Relaxed structures from a DFT study of Al on Ti's site next to F on O's site in TiO2 (I41/amd)

They can include metastable forms and reference structures, such as a clean host or a free molecule. Learned potentials proposed many of the starting structures, and made any amorphous part.

A periodic cell (AlFO107Ti53), relaxed in HSE06:
162
Lattice="-3.7593 7.5187 9.5863 -7.5187 3.7593 -9.5863 -13.1577 -1.8797 4.7931" pbc="T T T"
Ti -9.406 3.766 -7.189
O -11.277 3.754 -6.77
O -7.523 3.768 -6.768
O -13.155 3.76 -5.211
O -9.403 3.762 -5.21
Ti -15.035 3.759 -4.793
Ti -11.281 3.771 -4.777
Ti -7.524 3.762 -4.791
O -18.812 1.878 -4.376
O -15.044 1.873 -4.374
O -11.279 1.881 -4.371
O -7.522 1.881 -4.373
O -3.772 1.881 -4.372
O -7.523 5.64 -4.375
O -11.277 5.664 -4.371
O -18.792 3.755 -2.814
O -15.036 3.751 -2.816
O -11.286 3.761 -2.821
O -7.518 3.759 -2.817
O -11.279 7.521 -2.793
Ti -18.806 1.87 -2.398
Ti -15.048 1.867 -2.401
Ti -11.268 1.893 -2.402
Ti -7.512 1.881 -2.397
Ti -3.757 1.877 -2.396
Ti -15.041 5.635 -2.401
Ti -7.519 5.642 -2.399
Ti -11.273 5.685 -2.398
O -16.917 1.872 -1.976
O -13.159 1.872 -1.958
O -9.402 1.885 -1.973
O -5.638 1.885 -1.976
O -16.917 5.638 -1.979
O -13.161 5.634 -1.973
O -9.397 5.633 -1.975
O -11.278 9.368 -0.471
O -15.034 1.845 -0.411
O -11.284 1.848 -0.409
O -18.799 1.876 -0.421
O -7.517 1.88 -0.418
O -3.757 1.879 -0.42
O -18.796 5.639 -0.419
O -15.038 5.627 -0.421
O -11.28 5.637 -0.417
O -7.518 5.632 -0.42
Ti -16.923 1.877 0.003
Ti -13.16 1.87 -0.014
Ti -9.397 1.875 0.005
Ti -5.638 1.882 0.005
Ti -1.883 1.877 0.011
Ti -20.676 5.645 0.003
Ti -16.916 5.642 0
Ti -13.159 5.639 -0.018
Ti -9.399 5.634 -0.001
Ti -5.642 5.638 -0.001
Ti -13.123 9.398 -0.026
Ti -9.431 9.395 -0.024
O -9.382 0.001 0.422
O -5.627 0.001 0.419
O -1.862 0.002 0.421
O -13.157 3.736 0.423
O -16.913 3.756 0.418
O -9.402 3.754 0.421
O -5.63 3.761 0.423
O -16.906 7.521 0.413
O -13.165 7.512 0.416
O -9.4 7.513 0.416
O -13.159 -0.075 0.511
O -16.909 1.879 1.979
O -13.158 1.888 2.005
O -9.408 1.877 1.981
O -5.63 1.883 1.98
O -1.899 1.883 1.984
O -20.679 5.636 1.975
O -16.92 5.64 1.972
O -13.164 5.641 1.974
O -9.4 5.635 1.976
O -5.653 5.644 1.974
O -16.915 9.4 1.973
O -13.145 9.4 1.967
O -9.424 9.398 1.966
Ti -9.394 -0.005 2.399
Ti -5.633 -0.006 2.394
Ti -13.156 0.128 2.428
Ti -16.917 3.763 2.394
Ti -13.156 3.822 2.408
Ti -9.394 3.757 2.4
Ti -5.631 3.762 2.404
Ti -20.758 7.519 2.397
Ti -16.947 7.525 2.393
Ti -13.178 7.547 2.392
Ti -9.425 7.519 2.385
O -15.031 -0.015 2.821
O -11.284 -0.017 2.82
O -7.516 0.001 2.818
O -18.795 3.757 2.815
O -15.037 3.763 2.819
O -11.28 3.764 2.818
O -7.516 3.754 2.819
O -3.761 3.796 2.833
O -22.578 7.523 2.778
O -18.799 7.522 2.817
O -15.041 7.524 2.817
O -11.288 7.512 2.813
O -7.533 7.527 2.804
O -13.159 0.035 4.397
O -9.398 -0.003 4.374
O -16.918 3.769 4.375
O -13.158 3.768 4.376
O -9.398 3.757 4.374
O -5.634 3.78 4.382
O -20.701 7.519 4.357
O -16.922 7.516 4.373
O -13.162 7.523 4.372
O -9.406 7.522 4.366
Ti -11.275 -0.008 4.803
Ti -15.044 3.757 4.798
Ti -11.277 3.757 4.798
Ti -7.519 3.764 4.796
Ti -3.761 3.795 4.832
Ti -18.81 7.518 4.763
Ti -15.047 7.52 4.788
Ti -11.288 7.518 4.794
Ti -7.537 7.519 4.798
O -15.048 1.885 5.219
O -11.272 1.88 5.216
O -7.515 1.875 5.212
O -18.812 5.642 5.208
O -15.031 5.643 5.215
O -11.268 5.64 5.214
O -7.516 5.64 5.204
O -3.76 5.702 5.318
O -15.026 3.765 6.773
O -11.278 3.758 6.773
O -7.515 3.754 6.767
O -18.792 7.514 6.769
O -15.046 7.52 6.772
O -11.275 7.522 6.769
O -7.52 7.523 6.764
Ti -15.045 1.891 7.2
Ti -11.281 1.878 7.191
Ti -18.847 5.645 7.18
Ti -11.227 5.64 7.189
Ti -7.434 5.637 7.187
Al -3.757 5.567 7.218
Ti -14.977 5.651 7.186
O -13.162 1.872 7.612
O -16.918 5.609 7.629
O -13.144 5.646 7.604
O -9.389 5.64 7.609
O -5.615 5.644 7.571
O -7.492 5.643 9.149
O -15.044 1.905 9.176
O -18.813 5.647 9.16
O -15.023 5.65 9.165
O -11.265 5.64 9.166
Ti -16.919 5.592 9.486
Ti -13.14 5.638 9.589
Ti -9.378 5.641 9.568
O -13.158 3.762 9.998
O -13.157 5.643 11.559
F -16.918 5.583 11.761

A periodic cell (AlFO107Ti53), relaxed in DD-r2SCAN (16.6% exact exchange):
162
Lattice="-3.7584 7.5168 9.5413 -7.5168 3.7584 -9.5413 -13.1544 -1.8792 4.7706" pbc="T T T"
Ti -9.404 3.762 -7.154
O -11.276 3.752 -6.743
O -7.522 3.768 -6.741
O -13.153 3.759 -5.178
O -9.402 3.761 -5.177
Ti -15.031 3.758 -4.769
Ti -11.279 3.772 -4.752
Ti -7.523 3.761 -4.768
O -18.808 1.877 -4.361
O -15.042 1.872 -4.36
O -11.278 1.881 -4.357
O -7.522 1.879 -4.359
O -3.772 1.879 -4.357
O -7.521 5.638 -4.36
O -11.275 5.664 -4.355
O -15.033 3.75 -2.795
O -18.787 3.753 -2.793
O -11.284 3.76 -2.799
O -7.517 3.758 -2.796
O -11.277 7.523 -2.769
Ti -18.802 1.868 -2.386
Ti -15.045 1.866 -2.39
Ti -11.267 1.893 -2.39
Ti -7.512 1.88 -2.385
Ti -3.757 1.875 -2.384
Ti -15.038 5.633 -2.389
Ti -7.518 5.639 -2.386
Ti -11.271 5.686 -2.386
O -16.914 1.87 -1.973
O -13.157 1.871 -1.955
O -9.4 1.884 -1.97
O -5.637 1.884 -1.972
O -16.914 5.637 -1.976
O -13.158 5.632 -1.97
O -9.395 5.631 -1.971
O -11.276 9.368 -0.465
O -15.031 1.844 -0.402
O -11.282 1.847 -0.4
O -18.795 1.875 -0.411
O -7.516 1.879 -0.408
O -3.757 1.879 -0.411
O -18.792 5.637 -0.41
O -15.035 5.625 -0.411
O -11.278 5.635 -0.407
O -7.517 5.63 -0.411
Ti -16.92 1.876 0.004
Ti -13.157 1.868 -0.013
Ti -9.396 1.874 0.005
Ti -5.638 1.882 0.006
Ti -1.884 1.876 0.012
Ti -20.672 5.642 0.003
Ti -16.913 5.64 0
Ti -13.156 5.638 -0.016
Ti -9.398 5.632 0
Ti -5.642 5.636 0
Ti -13.119 9.397 -0.027
Ti -9.431 9.393 -0.024
O -9.38 0 0.413
O -5.626 0 0.41
O -1.862 0.002 0.413
O -13.155 3.734 0.416
O -16.91 3.754 0.41
O -9.401 3.752 0.414
O -5.629 3.759 0.416
O -16.902 7.519 0.405
O -13.162 7.511 0.407
O -9.4 7.511 0.408
O -13.157 -0.073 0.501
O -16.905 1.878 1.978
O -13.156 1.886 2.004
O -9.409 1.875 1.98
O -5.628 1.882 1.979
O -1.901 1.882 1.983
O -20.676 5.635 1.973
O -16.917 5.638 1.97
O -13.162 5.639 1.972
O -9.397 5.634 1.975
O -5.653 5.642 1.973
O -16.912 9.397 1.97
O -13.141 9.397 1.965
O -9.424 9.394 1.964
Ti -9.393 -0.006 2.388
Ti -5.632 -0.007 2.384
Ti -13.153 0.123 2.418
Ti -16.913 3.761 2.384
Ti -13.154 3.817 2.397
Ti -9.393 3.756 2.389
Ti -5.63 3.76 2.394
Ti -20.754 7.517 2.385
Ti -16.943 7.523 2.382
Ti -13.176 7.544 2.381
Ti -9.423 7.517 2.375
O -15.027 -0.022 2.801
O -11.283 -0.024 2.8
O -7.515 0.001 2.798
O -18.792 3.756 2.796
O -15.034 3.761 2.799
O -11.278 3.763 2.799
O -7.515 3.75 2.8
O -3.76 3.797 2.815
O -22.577 7.526 2.758
O -18.797 7.519 2.796
O -15.039 7.522 2.797
O -11.287 7.508 2.793
O -7.531 7.526 2.786
O -20.697 7.516 4.343
O -13.156 0.033 4.384
O -9.397 -0.003 4.361
O -16.914 3.768 4.362
O -13.156 3.766 4.363
O -9.397 3.755 4.362
O -5.634 3.779 4.37
O -16.92 7.514 4.36
O -13.161 7.521 4.359
O -9.405 7.519 4.353
Ti -18.808 7.515 4.741
Ti -11.273 -0.009 4.781
Ti -15.041 3.756 4.777
Ti -11.275 3.755 4.777
Ti -7.518 3.762 4.775
Ti -3.76 3.797 4.811
Ti -15.046 7.519 4.767
Ti -11.287 7.515 4.772
Ti -7.536 7.516 4.775
O -15.045 1.884 5.189
O -11.271 1.879 5.185
O -7.515 1.875 5.181
O -18.808 5.64 5.178
O -15.03 5.641 5.185
O -11.267 5.637 5.183
O -7.516 5.638 5.173
O -3.76 5.698 5.292
O -15.022 3.764 6.749
O -11.277 3.756 6.748
O -7.512 3.753 6.743
O -18.787 7.512 6.744
O -15.045 7.518 6.747
O -11.273 7.519 6.745
O -7.522 7.52 6.74
Ti -18.841 5.643 7.148
Ti -15.043 1.889 7.167
Ti -11.279 1.876 7.158
Ti -14.976 5.649 7.153
Ti -11.225 5.638 7.156
Ti -7.432 5.635 7.153
Al -3.757 5.567 7.185
O -5.61 5.647 7.528
O -13.159 1.87 7.57
O -16.914 5.607 7.588
O -13.142 5.645 7.563
O -9.385 5.637 7.566
O -15.04 1.904 9.141
O -18.808 5.645 9.126
O -15.02 5.647 9.131
O -11.262 5.638 9.13
O -7.49 5.641 9.113
Ti -16.915 5.591 9.447
Ti -13.136 5.636 9.544
Ti -9.374 5.639 9.523
O -13.155 3.76 9.945
O -13.151 5.64 11.512
F -16.914 5.581 11.703

A periodic cell (AlFO107Ti53), relaxed in r2SCAN:
162
Lattice="-3.7774 7.5549 9.5809 -7.5549 3.7774 -9.5809 -13.221 -1.8887 4.7904" pbc="T T T"
Ti -9.452 3.784 -7.183
O -11.332 3.771 -6.773
O -7.561 3.788 -6.772
O -13.219 3.778 -5.196
O -9.45 3.781 -5.194
Ti -15.108 3.777 -4.789
Ti -11.337 3.791 -4.77
Ti -7.562 3.78 -4.787
O -18.902 1.886 -4.382
O -15.118 1.881 -4.382
O -11.335 1.891 -4.378
O -7.56 1.889 -4.38
O -3.79 1.888 -4.378
O -11.331 5.695 -4.375
O -7.559 5.666 -4.381
O -18.882 3.772 -2.801
O -15.109 3.768 -2.803
O -11.342 3.78 -2.807
O -7.556 3.777 -2.804
O -11.334 7.564 -2.775
Ti -18.897 1.878 -2.395
Ti -15.121 1.874 -2.4
Ti -11.323 1.904 -2.399
Ti -7.549 1.889 -2.394
Ti -3.775 1.884 -2.394
Ti -15.114 5.661 -2.399
Ti -11.328 5.719 -2.396
Ti -7.555 5.668 -2.396
O -17 1.88 -1.985
O -13.224 1.881 -1.966
O -9.448 1.894 -1.981
O -5.666 1.894 -1.984
O -16.999 5.666 -1.988
O -13.225 5.661 -1.982
O -9.443 5.66 -1.983
O -11.333 9.415 -0.469
O -18.89 1.883 -0.409
O -15.107 1.852 -0.4
O -11.339 1.854 -0.398
O -7.554 1.888 -0.406
O -3.776 1.888 -0.41
O -18.886 5.665 -0.408
O -15.111 5.652 -0.409
O -11.335 5.664 -0.404
O -7.555 5.657 -0.409
Ti -17.006 1.886 0.004
Ti -13.225 1.878 -0.013
Ti -9.445 1.883 0.005
Ti -5.667 1.892 0.006
Ti -1.893 1.886 0.011
Ti -20.776 5.671 0.003
Ti -16.998 5.669 0
Ti -13.223 5.667 -0.016
Ti -9.445 5.66 0
Ti -5.671 5.665 0.001
Ti -13.185 9.445 -0.024
Ti -9.479 9.44 -0.022
O -9.426 -0.001 0.412
O -5.653 0 0.408
O -1.872 0.002 0.412
O -16.995 3.773 0.408
O -13.221 3.753 0.415
O -9.448 3.77 0.412
O -5.657 3.778 0.414
O -13.229 7.549 0.406
O -9.446 7.548 0.406
O -16.986 7.557 0.403
O -13.223 -0.075 0.501
O -16.991 1.887 1.99
O -13.223 1.896 2.016
O -9.457 1.884 1.991
O -5.656 1.891 1.99
O -1.912 1.892 1.994
O -20.78 5.663 1.985
O -17.002 5.667 1.982
O -13.23 5.669 1.984
O -9.445 5.662 1.987
O -5.684 5.67 1.984
O -16.997 9.445 1.982
O -13.207 9.445 1.976
O -9.475 9.442 1.975
Ti -9.44 -0.008 2.399
Ti -5.66 -0.007 2.394
Ti -13.219 0.124 2.426
Ti -16.998 3.779 2.394
Ti -13.22 3.838 2.407
Ti -9.44 3.773 2.399
Ti -5.659 3.779 2.404
Ti -20.863 7.554 2.395
Ti -17.031 7.561 2.391
Ti -13.244 7.582 2.391
Ti -9.472 7.553 2.385
O -15.104 -0.023 2.809
O -11.339 -0.025 2.808
O -7.553 0.002 2.807
O -18.887 3.775 2.804
O -15.11 3.78 2.808
O -11.336 3.782 2.807
O -7.554 3.769 2.807
O -3.78 3.819 2.824
O -11.344 7.545 2.802
O -22.694 7.563 2.763
O -18.892 7.557 2.804
O -15.115 7.561 2.806
O -7.57 7.565 2.795
O -13.222 0.03 4.405
O -9.444 -0.003 4.383
O -17 3.787 4.383
O -13.222 3.784 4.384
O -9.444 3.773 4.383
O -5.662 3.797 4.391
O -20.804 7.553 4.363
O -17.006 7.552 4.382
O -13.227 7.558 4.381
O -9.453 7.557 4.375
Ti -11.33 -0.009 4.8
Ti -15.118 3.775 4.796
Ti -11.333 3.774 4.797
Ti -7.557 3.782 4.795
Ti -3.78 3.817 4.829
Ti -18.903 7.554 4.758
Ti -15.122 7.557 4.787
Ti -11.345 7.554 4.792
Ti -7.575 7.555 4.795
O -15.121 1.893 5.206
O -11.328 1.888 5.202
O -7.552 1.884 5.2
O -18.903 5.669 5.196
O -15.105 5.67 5.203
O -11.324 5.666 5.201
O -7.553 5.667 5.191
O -3.778 5.726 5.314
O -15.097 3.783 6.78
O -11.335 3.775 6.78
O -7.551 3.772 6.774
O -18.882 7.55 6.775
O -15.122 7.556 6.779
O -11.331 7.557 6.777
O -7.561 7.557 6.771
Ti -15.117 1.899 7.197
Ti -11.335 1.885 7.187
Al -3.776 5.6 7.213
Ti -18.937 5.672 7.177
Ti -15.051 5.678 7.183
Ti -11.279 5.666 7.186
Ti -7.466 5.663 7.183
O -13.225 1.879 7.598
O -17 5.634 7.615
O -13.208 5.673 7.591
O -9.432 5.665 7.593
O -5.636 5.675 7.554
O -15.116 1.913 9.182
O -18.904 5.673 9.168
O -15.096 5.676 9.173
O -11.318 5.666 9.172
O -7.526 5.67 9.152
Ti -17.001 5.619 9.483
Ti -13.203 5.664 9.583
Ti -9.422 5.668 9.561
O -13.221 3.779 9.982
O -13.217 5.669 11.564
F -17 5.606 11.756
